Relaxed point defects in ZnAl2Se4 (I-4)

Each is one defect in a periodic cell, named by the atoms that it adds and removes. Nearby atoms may have rearranged, and its site needn't be the most stable one. Unless it was free, the lattice is the bulk crystal's, which may come from another functional.

One Se vacancy (Al18Se35Zn9), relaxed in r2SCAN+rVV10:
62
Lattice="0 0 -10.8526 8.3029 -8.3029 -5.4263 -16.6059 0 10.8526" pbc="T T T"
Al 2.778 -8.285 -10.836
Zn -0.025 -5.551 -10.833
Al 2.805 -2.825 -10.809
Se 4.177 -6.861 -9.496
Se -1.506 -6.884 -9.392
Se 1.458 -4.212 -9.397
Se -1.505 -1.401 -9.349
Al 5.56 -8.287 -8.168
Al -0.022 -8.283 -8.119
Al 0.02 -2.806 -8.103
Se 1.409 -6.843 -6.84
Se -1.412 -4.242 -6.838
Se 4.165 -4.241 -6.814
Se -4.135 -1.316 -6.838
Se -4.4 -6.799 -6.56
Zn -2.811 -8.264 -5.398
Zn 2.768 -8.302 -5.395
Al -0.001 -5.541 -5.401
Zn -2.798 -2.796 -5.405
Al -5.915 -5.552 -5.004
Se -1.32 -6.93 -3.962
Se 4.242 -6.946 -3.962
Se 1.315 -4.127 -3.979
Se -6.861 -1.365 -3.98
Se -1.291 -1.382 -4.035
Se -9.687 -4.145 -3.948
Se -4.244 -4.107 -3.935
Al -7.899 -5.536 -3.02
Al -2.79 -5.514 -2.699
Al 2.774 -5.535 -2.7
Se -9.449 -6.922 -1.611
Se -4.222 -6.971 -1.438
Se 1.361 -6.986 -1.419
Se -12.405 -4.082 -1.445
Se -1.382 -4.07 -1.397
Se -6.835 -4.011 -1.428
Se 1.4 -1.534 -1.434
Se -9.731 -1.424 -1.402
Se -4.148 -1.419 -1.422
Zn -0.278 -0.362 -0.24
Al -8.262 -8.283 -0.052
Zn -10.913 -5.561 -0.146
Al -2.814 -8.283 0.006
Zn -5.562 -5.498 0.019
Al -8.294 -2.761 -0.004
Al -2.829 -2.805 0.034
Se -7.011 -6.885 1.447
Se -9.599 -4.18 1.423
Se -4.095 -4.203 1.501
Se -12.538 -1.384 1.463
Se -6.985 -1.376 1.462
Al -11.062 -2.785 2.724
Al -5.558 -8.239 2.779
Al -5.564 -2.798 2.786
Se -9.618 -6.845 4.019
Se -15.158 -1.324 3.97
Se -9.701 -1.27 3.991
Se -6.985 -4.216 4.084
Zn -8.352 -2.713 5.427
Al -11.029 -5.523 5.493
Zn -13.813 -2.761 5.458
Se -12.4 -1.356 6.915
